Relaxed crystal structures

Mn12Ge4N3 (P4/m), relaxed in r2SCAN:
{"group": "P4/m", "cell": {"a": 5.498, "c": 8.161}, "sites": [["Mn", "2g", 0, 0, 0.2477], ["Mn", "2h", 0.5, 0.5, 0.2476], ["Mn", "4j", 0.1846, 0.3155, 0], ["Mn", "4k", 0.255, 0.2557, 0.5], ["Ge", "4i", 0, 0.5, 0.2665], ["N", "1a", 0, 0, 0], ["N", "1b", 0, 0, 0.5], ["N", "1c", 0.5, 0.5, 0]]}

Ba2Mn4GeP3 (P4mm), relaxed in r2SCAN:
{"group": "P4mm", "cell": {"a": 4.105, "c": 12.819}, "sites": [["Ba", "1a", 0, 0, 0], ["Ba", "1b", 0.5, 0.5, 0.4988], ["Mn", "2c", 0.5, 0, 0.2462], ["Mn", "2c", 0.5, 0, 0.7465], ["Ge", "1a", 0, 0, 0.3566], ["P", "1b", 0.5, 0.5, 0.1438], ["P", "1a", 0, 0, 0.644], ["P", "1b", 0.5, 0.5, 0.8499]]}

Ba2Mn4GeP3 (P4/mmm), relaxed in r2SCAN:
{"group": "P4/mmm", "cell": {"a": 4.097, "c": 25.684}, "sites": [["Ba", "1a", 0, 0, 0], ["Ba", "2h", 0.5, 0.5, 0.2481], ["Ba", "1b", 0, 0, 0.5], ["Mn", "4i", 0, 0.5, 0.1242], ["Mn", "4i", 0, 0.5, 0.374], ["Ge", "2h", 0.5, 0.5, 0.0675], ["P", "2g", 0, 0, 0.1749], ["P", "2g", 0, 0, 0.3217], ["P", "2h", 0.5, 0.5, 0.4263]]}

Sr2Mn4GeP3 (P4/mmm), relaxed in r2SCAN:
{"group": "P4/mmm", "cell": {"a": 4.038, "c": 24.319}, "sites": [["Sr", "1a", 0, 0, 0], ["Sr", "2h", 0.5, 0.5, 0.2452], ["Sr", "1b", 0, 0, 0.5], ["Mn", "4i", 0, 0.5, 0.1199], ["Mn", "4i", 0, 0.5, 0.3726], ["Ge", "2h", 0.5, 0.5, 0.0579], ["P", "2g", 0, 0, 0.1744], ["P", "2g", 0, 0, 0.3166], ["P", "2h", 0.5, 0.5, 0.4285]]}

Sr2Mn4GeP3 (P4/mmm), relaxed in r2SCAN:
{"group": "P4/mmm", "cell": {"a": 5.746, "c": 12.003}, "sites": [["Sr", "2f", 0, 0.5, 0], ["Sr", "1b", 0, 0, 0.5], ["Sr", "1d", 0.5, 0.5, 0.5], ["Mn", "8r", 0.2499, 0.2499, 0.2449], ["Ge", "2g", 0, 0, 0.1166], ["P", "2h", 0.5, 0.5, 0.1391], ["P", "4i", 0, 0.5, 0.3558]]}

Ba2Mn4GeP3 (P4/mmm), relaxed in r2SCAN:
{"group": "P4/mmm", "cell": {"a": 5.846, "c": 12.599}, "sites": [["Ba", "2f", 0, 0.5, 0], ["Ba", "1b", 0, 0, 0.5], ["Ba", "1d", 0.5, 0.5, 0.5], ["Mn", "8r", 0.2508, 0.2508, 0.2468], ["Ge", "2g", 0, 0, 0.1296], ["P", "2h", 0.5, 0.5, 0.1469], ["P", "4i", 0, 0.5, 0.3507]]}

Sr2Mn4GeP3 (P3m1), relaxed in r2SCAN:
{"group": "P3m1", "cell": {"a": 4.137, "c": 14.525}, "sites": [["Sr", "1a", 0, 0, 0], ["Sr", "1a", 0, 0, 0.5076], ["P", "1b", "1/3", "2/3", 0.1365], ["Mn", "1c", "2/3", "1/3", 0.1865], ["Mn", "1b", "1/3", "2/3", 0.3039], ["Ge", "1c", "2/3", "1/3", 0.364], ["P", "1b", "1/3", "2/3", 0.6471], ["Mn", "1c", "2/3", "1/3", 0.6972], ["Mn", "1b", "1/3", "2/3", 0.812], ["P", "1c", "2/3", "1/3", 0.8629]]}

Sr2Mn4GeP3 (C2/m), relaxed in r2SCAN:
{"group": "C2/m", "cell": {"a": 11.496, "b": 11.49, "c": 6.644, "beta": 115.31}, "sites": [["Sr", "4i", 0.2573, 0, -0.0057], ["Sr", "4g", 0, 0.2585, 0], ["Mn", "4h", 0, 0.1225, 0.5], ["Mn", "4h", 0, 0.3736, 0.5], ["Mn", "8j", 0.246, 0.1254, 0.4846], ["Ge", "4i", 0.0575, 0, 0.2293], ["P", "4i", 0.5762, 0, 0.2908], ["P", "8j", 0.3217, 0.2539, 0.2844]]}
